Relaxed structures from a DFT study of interstitial O near the interface of amorphous Al2O3 on amorphous InGaZn4O7

They can include metastable forms and reference structures, such as a clean host or a free molecule. Learned potentials proposed many of the starting structures, and made any amorphous part.

A periodic cell (Al104Ga22In22O311Zn88, charge -1, net moment 1 μB), relaxed in HSE06:
547
Lattice="11 11 0 -11 11 0 0 0 25.5228" pbc="T T T"
Al -7.379 12.359 0.024
Al 3.615 12.35 0.039
Zn 3.515 15.38 0.039
Zn 0.598 12.366 0.134
O -5.533 14.791 0.065
O 5.472 14.807 0.147
Zn 0.573 1.372 0.194
O -2.415 7.801 0.171
O -2.489 18.729 0.173
Al -0.31 4.6 0.319
Zn 2.287 6.95 0.294
Zn -0.454 7.912 0.431
Zn -5.906 8.679 0.378
Zn 5.109 8.661 0.389
Al -0.372 15.494 0.357
Zn 2.182 17.984 0.375
Zn -0.519 18.841 0.365
Ga 6.649 11.5 0.498
Ga -4.327 11.571 0.499
In -3.525 16.817 0.541
O 7.01 9.732 0.571
O -3.969 9.792 0.567
In -3.396 5.865 0.659
O 3.205 8.819 0.74
O -7.78 8.891 0.763
O 3.02 5.615 1.388
O 6.009 7.245 1.443
O -4.936 7.263 1.414
Zn -2.197 13.219 1.37
Zn 8.623 13.297 1.411
O 3.159 16.718 1.355
O 3.958 12.844 1.705
O -7.042 12.871 1.689
O -0.55 1.589 1.829
O -0.411 12.393 1.808
O -1.34 14.939 1.825
O 0.793 15.186 1.817
O -3.232 3.991 2.038
O -0.113 4.494 2.096
O 0.877 7.604 2.099
In 7.792 8.438 2.119
In -3.225 8.492 2.101
O 6.878 12.369 2.098
O -4.019 12.492 2.077
O 0.98 18.582 2.083
O -3.723 15.522 2.171
In -5.353 14.248 2.277
In 5.717 14.203 2.254
Zn 4.492 6.497 2.39
Zn -6.448 6.566 2.391
Zn 1.394 5.705 2.543
O -2.345 6.59 2.533
Zn -8.588 8.924 2.602
Zn 2.414 8.864 2.58
Zn 1.581 16.739 2.602
O -2.058 17.758 2.71
Zn -0.207 10.8 2.784
Zn 10.761 10.942 2.817
O -1.441 20.447 2.934
O -1.434 9.322 2.982
O -9.284 10.7 3.049
O 1.757 10.628 3.091
Ga 3.103 11.945 3.082
Ga -7.923 11.979 3.066
Zn 0.386 13.759 3.121
Zn 0.341 2.826 3.157
O 4.88 15.885 3.318
O 4.691 4.861 3.395
Zn -0.474 18.718 3.475
In -2.087 4.836 3.628
Zn -0.476 7.674 3.555
O -7.16 7.943 3.632
O 3.81 7.902 3.629
O -4.003 9.636 3.627
O 6.984 9.569 3.635
In -2.171 15.868 3.614
O 2.174 2.454 3.813
O -6.539 11.054 3.828
Zn -4.609 11.709 3.832
O 4.455 10.998 3.867
Zn 6.344 11.647 3.857
O 2.234 13.362 3.929
Zn 5.322 8.927 4.434
Zn -5.679 8.995 4.427
O -5.351 13.537 4.36
O 5.585 13.55 4.355
O 1.888 5.5 4.459
O 2.014 16.478 4.5
Ga -2.318 10.013 4.613
Ga 8.67 10.001 4.588
O -0.752 14.455 4.605
O -0.801 3.435 4.674
In 3.326 3.898 4.74
In 3.462 14.84 4.659
O -0.685 11.147 4.792
O 10.309 11.176 4.813
Zn -5.268 16.671 4.837
O 0.927 19.366 4.83
Zn -5.239 5.722 4.851
O 0.924 8.389 4.902
O -1.076 6.342 5.03
Zn 2.608 7.327 5.079
Zn 1.094 10.343 5.12
Zn 2.638 18.334 5.08
Zn -9.977 10.307 5.237
O -1.06 17.292 5.187
O -3.418 5.015 5.292
O -3.444 15.998 5.308
O -3.283 11.426 5.381
O 7.695 11.417 5.357
O 6.348 7.331 5.549
O -4.633 7.382 5.55
Zn -6.693 11.501 5.712
In 0.385 15.828 5.733
In 0.332 4.861 5.752
O -2.081 8.661 5.844
Zn 4.273 11.431 5.752
O -2.086 19.653 5.822
Ga -2.865 6.874 5.916
Ga -2.864 17.856 5.923
Zn -1.558 12.519 5.953
Zn 9.42 12.515 5.962
O -6.37 15.602 6.135
O 4.661 15.632 6.103
O 5.122 9.712 6.209
O -5.897 9.755 6.201
O -8.551 11.243 6.198
In -4.524 14.221 6.19
In 6.463 14.217 6.185
O 2.42 11.183 6.252
In -0.252 7.976 6.62
In -0.248 18.91 6.563
O 1.789 3.599 6.659
O 1.799 14.585 6.695
O -7.735 7.743 6.857
O 3.242 7.715 6.859
Zn -4.343 10.802 6.915
Zn 6.657 10.786 6.909
Zn 1.524 1.657 7.027
O 5.385 12.449 7.025
O -5.594 12.461 7.036
Zn 1.533 12.662 7.016
Zn -5.664 8.129 7.219
Zn 5.303 8.08 7.2
O -2.774 13.465 7.16
O 8.203 13.457 7.155
O 0.545 6.169 7.43
Zn -8.195 9.606 7.436
O 0.756 20.478 7.43
Zn 2.76 9.568 7.494
O 0.592 17.164 7.455
O -0.283 1.47 7.616
O 0.765 9.393 7.639
O -0.276 12.46 7.612
O -2.277 6.896 7.746
O -2.296 17.904 7.764
Zn 4.702 5.104 8.008
Zn 4.695 16.109 7.988
O -4.718 15.046 8.211
O 6.268 15.038 8.202
Zn 2.339 17.797 8.242
Zn 2.314 6.797 8.258
Ga 1.972 3.839 8.521
O -5.391 6.76 8.538
O -4.226 9.656 8.463
O 6.799 9.708 8.49
Ga 1.974 14.838 8.54
Zn -1.288 2.858 8.562
O 5.602 6.762 8.551
Zn -6.746 12.192 8.576
Zn 4.244 12.181 8.58
Zn -1.275 13.864 8.561
Zn 0.054 21.807 8.634
Zn 0.052 10.837 8.673
Zn -3.681 5.63 8.833
Zn -3.983 13.365 8.806
Zn 6.999 13.355 8.804
Zn -3.671 16.639 8.839
O -7.15 10.313 8.929
O 3.845 10.302 8.945
O -8.43 13.129 8.885
O 2.575 13.128 8.914
Zn -0.752 5.728 8.969
Zn -0.736 16.732 8.958
O 3.112 5.122 9.122
In -2.663 8.519 9.135
In 8.328 8.52 9.129
O 3.127 16.121 9.131
O 0.403 4.009 9.425
O -2.203 4.47 9.358
O 0.407 15.003 9.445
O -2.191 15.476 9.363
O -1.494 10.129 9.72
O 9.527 10.116 9.707
O 2.402 7.717 9.899
O -5.304 12.412 9.939
O 5.685 12.414 9.944
O 2.381 18.739 9.872
Zn -5.286 10.251 10.098
Zn 5.712 10.254 10.107
O -2.425 13.046 10.093
O 8.567 13.041 10.085
O -9.812 10.963 10.245
O -0.528 7.117 10.292
O 1.181 10.974 10.287
O -0.526 18.12 10.291
O -3.451 7.103 10.421
Zn -5.46 7.285 10.399
Zn 5.536 7.293 10.407
O -3.457 18.111 10.431
In -8.137 9.616 10.69
In 2.856 9.617 10.707
Ga -2.43 11.377 10.841
Ga 8.579 11.366 10.821
In -8.848 12.693 10.97
In 2.155 12.701 10.99
Ga -2.572 3.677 11.114
Ga 1.108 7.263 11.085
Ga -2.566 14.688 11.114
Ga 1.112 18.264 11.078
Zn 3.475 5.109 11.231
O -6.225 8.85 11.247
Zn 3.481 16.109 11.232
O 4.774 8.856 11.261
Zn 0.409 4.401 11.391
Zn -0.21 9.974 11.412
O -3.827 10.409 11.395
O 7.182 10.411 11.395
Ga -5.588 13.476 11.398
Ga 5.411 13.472 11.406
O -4.384 14.894 11.373
O 6.613 14.891 11.373
Zn 0.409 15.408 11.4
Zn -0.199 20.969 11.394
O -7.291 14.183 11.498
O 3.714 14.189 11.532
Zn -2.007 6.96 11.734
Zn -2.003 17.964 11.73
O -7.517 11.32 11.823
O 3.487 11.323 11.834
O -1.397 4.93 11.855
O -6.046 6.149 11.947
O -1.396 15.939 11.864
O 4.949 6.145 11.95
O 1.713 5.763 12.068
O 1.203 8.815 12.058
O 1.72 16.771 12.067
O 1.212 19.818 12.051
O 0.737 2.654 12.155
O -1.205 11.426 12.191
O 9.812 11.427 12.165
O 0.737 13.662 12.17
O -1.591 8.653 12.665
O -1.586 19.654 12.664
Zn -4.526 5.302 12.784
Zn -4.524 16.306 12.783
O -2.531 2.633 12.9
O -2.531 13.641 12.903
Zn -6.265 7.855 12.981
Zn 4.736 7.851 12.986
Zn -3.25 9.585 13.037
Zn 7.754 9.586 13.034
Ga -0.804 1.97 13.12
O -5.371 12.638 13.14
O 5.632 12.635 13.147
Ga -0.804 12.979 13.131
Al -6.883 11.538 13.422
Al 4.118 11.543 13.432
O -3 6.238 13.622
O -3.001 17.242 13.627
Zn 0.025 8.586 13.706
Zn 0.032 19.587 13.696
Zn -1.332 5.287 13.804
Zn -1.332 16.295 13.81
O 3.01 7.537 13.887
O 3.015 18.541 13.892
Al 2.013 6.071 14.036
Al 2.015 17.078 14.04
Zn 1.566 2.696 14.149
O -4.662 8.327 14.114
O 6.341 8.333 14.11
Ga -3.882 13.426 14.118
Ga 7.119 13.423 14.121
Zn -6.689 14.253 14.079
Zn 4.31 14.261 14.075
O 2.731 4.43 14.237
O 0.231 6.675 14.242
Zn 1.57 13.701 14.158
O 2.735 15.44 14.245
O 0.234 17.681 14.246
O -6.772 9.992 14.343
O 4.227 9.993 14.348
O -7.816 12.663 14.29
O 3.19 12.668 14.303
O -4.815 15.069 14.342
O 6.188 15.069 14.345
O 0.19 1.256 14.433
O -0.446 3.747 14.399
O 0.195 12.262 14.438
O -0.448 14.752 14.402
O -3.789 10.634 14.624
O 7.216 10.64 14.619
O 1.243 20.638 14.847
Al 2.857 8.927 14.947
O 1.243 9.642 14.85
Al -3.438 7.315 14.979
Al -8.141 8.929 14.953
Al -3.436 18.322 14.981
Al -5.213 9.761 15.263
Al 5.792 9.767 15.255
Al -10.632 11.007 15.566
Al 0.369 11.013 15.571
O -1.975 7.836 15.846
O -3.205 12.888 15.773
O 7.797 12.887 15.775
O -1.973 18.834 15.859
O 4.343 5.684 16.006
O 1.829 6.005 15.994
O -1.285 10.43 15.967
O 9.716 10.425 15.968
Al -2.876 11.181 15.991
Al 8.128 11.181 15.99
O 4.349 16.697 16.021
O 1.83 17.014 16.002
Al -0.235 3.782 16.115
Al 2.967 4.427 16.147
Al 0.198 6.706 16.061
Al -0.231 14.791 16.117
Al -5.107 15.777 16.055
Al 5.893 15.776 16.061
Al 0.2 17.716 16.067
O -4.183 6.372 16.241
O -6.412 14.239 16.161
O 4.593 14.251 16.166
Al 2.968 15.443 16.154
O -4.195 17.378 16.233
O 1.495 3.256 16.265
O 1.499 14.268 16.269
O -0.898 5.426 16.592
O -7.821 8.423 16.597
O 3.177 8.409 16.587
O -5.674 11.159 16.562
O 5.331 11.168 16.559
O -0.894 16.433 16.594
O -4.659 8.893 16.71
O 6.352 8.902 16.7
O -3.607 4.157 16.978
Al -1.275 8.966 16.964
O -3.606 15.162 16.971
Al -1.271 19.967 16.976
O 0.325 8.191 17.058
O -10.095 11.542 17.068
O 0.901 11.556 17.073
Al -6.163 12.778 17.113
Al 4.841 12.787 17.113
O 0.331 19.196 17.074
O -1.153 2.882 17.244
O -1.153 13.891 17.241
Al 3.495 6.488 17.391
Al 3.507 17.493 17.416
Al 1.617 2 17.535
Al -2.461 5.372 17.538
Al 1.621 13.012 17.539
Al -3.041 13.546 17.521
Al 7.962 13.541 17.525
Al -2.459 16.377 17.535
O -3.272 10.997 17.727
O 7.735 11.002 17.73
Al -4.588 7.455 17.804
Al 6.407 7.46 17.79
Al 1.914 8.645 17.823
Al 1.921 19.657 17.837
O 3.065 4.722 17.928
O -7.717 12.527 17.941
O 3.287 12.535 17.941
O 3.071 15.731 17.938
Al -4.928 10.238 17.984
Al 6.08 10.246 17.976
O -4.835 13.338 18.201
O 6.168 13.339 18.208
O -5.983 6.558 18.448
O 5.004 6.57 18.425
O -3.225 6.599 18.571
O 2.399 7.183 18.606
O -3.231 17.604 18.563
O 2.422 18.205 18.633
O -1.527 9.423 18.662
O -1.517 20.431 18.674
O -8.792 10.04 18.846
O 2.214 10.03 18.819
O 1.085 2.938 18.924
O 1.091 13.952 18.927
Al -0.81 3.074 19.096
O -1.845 4.572 19.092
O -5.02 8.817 19.09
O 5.98 8.822 19.072
O -2.211 12.893 19.07
O 8.788 12.894 19.079
Al -0.811 14.079 19.09
O -1.848 15.578 19.089
Al -2.066 11.133 19.227
Al 8.936 11.135 19.24
Al 3.329 11.328 19.235
O -5.918 11.127 19.325
O 5.087 11.129 19.322
Al -7.677 11.34 19.255
Al 2.495 4.186 19.481
Al 2.513 15.194 19.494
Al -5.279 14.099 19.71
Al 5.735 14.1 19.72
O 1.113 5.292 20.048
O -4.574 15.694 20.031
O -4.556 4.693 20.055
Al -5.814 5.934 20.092
Al 5.17 5.935 20.062
O 0.719 8.405 20.115
Al -1.007 8.496 20.054
O -7.077 14.098 20.088
O 3.943 14.111 20.102
O 1.139 16.309 20.051
Al -2.835 16.635 20.139
Al -0.997 19.506 20.07
Al -2.828 5.622 20.15
O -0.324 11.243 20.245
O 0.728 19.416 20.153
Al 2.008 6.952 20.31
O 10.668 11.251 20.263
Al 2.028 17.966 20.341
Al -9.825 10.147 20.43
Al 1.181 10.132 20.406
O -1.67 6.987 20.465
O -3.25 10.809 20.544
O -1.668 17.997 20.462
O 3.547 5.577 20.61
Al -5.958 8.64 20.583
Al 5.031 8.647 20.555
O 7.752 10.81 20.556
O 3.566 16.576 20.644
O -8.555 11.417 20.796
O 2.456 11.399 20.771
O -0.487 3.028 20.933
O 3.298 8.339 20.942
Al -4.897 11.343 20.862
Al 6.101 11.344 20.864
O -0.481 14.032 20.922
O -7.686 8.331 20.986
O -5.117 13.065 21.13
O 5.899 13.068 21.142
O -5.147 7.155 21.205
O 5.838 7.159 21.169
Al 0.546 4.367 21.405
Al 0.56 15.37 21.387
O -1.498 9.18 21.627
Al -0.253 12.428 21.636
O -1.493 20.186 21.644
Al -0.264 1.429 21.662
O -5.702 9.988 21.665
O 5.295 9.981 21.654
Al -6.765 13.618 21.823
Al 4.251 13.632 21.842
O 2.158 3.767 22.017
O -2.651 5.551 22.02
O 2.169 14.757 22.016
O -2.676 16.556 21.991
O 1.812 6.641 22.108
O 1.829 17.642 22.141
Al -1.988 7.3 22.185
Al -2.588 10.495 22.209
Al 8.402 10.487 22.226
Al -1.987 18.291 22.187
O 0.96 10.036 22.334
O -10.064 10.078 22.365
Al 3.263 5.337 22.477
O -1.761 12.128 22.488
O 9.23 12.126 22.522
Al 3.261 16.329 22.514
Al -8.659 11.316 22.59
Al 2.355 11.304 22.558
Al 2.953 8.077 22.708
Al -8.031 8.057 22.758
O -7.049 12.149 22.773
O 3.954 12.151 22.766
O -6.319 15.078 22.764
O 4.694 15.071 22.828
O 1.058 1.621 22.914
O -0.234 4.822 22.942
O 1.08 12.588 22.87
O -0.239 15.862 22.881
O -3.371 7.92 23.034
O 7.615 7.917 23.011
O -4.155 11.332 22.977
O 6.833 11.326 22.982
O 4.182 6.838 23.117
Al -5.031 7.21 23.106
Al 5.944 7.222 23.058
O -6.794 6.816 23.17
Al -2.062 4.593 23.337
O -0.574 7.491 23.254
O -3.459 14.374 23.337
Al -2.048 15.584 23.28
O -0.58 18.496 23.276
Al -0.38 9.301 23.358
Al -5.93 10.571 23.389
Al 5.063 10.563 23.381
O 7.547 14.382 23.404
Al -0.391 20.304 23.376
O -7.747 9.843 23.482
O 3.259 9.841 23.458
Al -3.083 12.669 23.522
Al 7.895 12.661 23.545
Al 0.806 6.36 23.629
Al 1.621 3.27 23.744
Al 1.593 14.248 23.735
Al 0.788 17.327 23.654
O 8.949 9.935 23.89
O -2.028 9.954 23.868
Al -4.985 15.184 23.939
Al 6.022 15.202 24.02
O 2.267 5.094 24.057
O -5.239 8.881 24.094
O 5.746 8.87 24.084
O 2.234 16.065 24.067
O -4.48 5.864 24.242
O 1.929 7.869 24.182
O -4.566 16.865 24.171
O 1.925 18.863 24.222
Al 7.677 8.884 24.549
Al -3.294 8.919 24.553
O -8.037 13.727 24.753
O 2.918 13.722 24.796
O 0.21 14.102 24.899
Al -8.89 9.57 25.004
Al 2.124 9.565 24.979
O -1.963 15.847 25.005
O 0.361 3.176 25.062
O -1.922 4.771 25.11
O 0.305 9.528 25.059
O -5.934 11.437 25.081
O 5.05 11.42 25.073
O 0.283 20.513 25.088
O -2.939 12.495 25.24
O 8.022 12.471 25.264
O 0.356 6.162 25.403
O 0.301 17.106 25.425
Zn 3.572 4.382 25.518
O -8.833 11.328 25.475
O 2.197 11.296 25.48
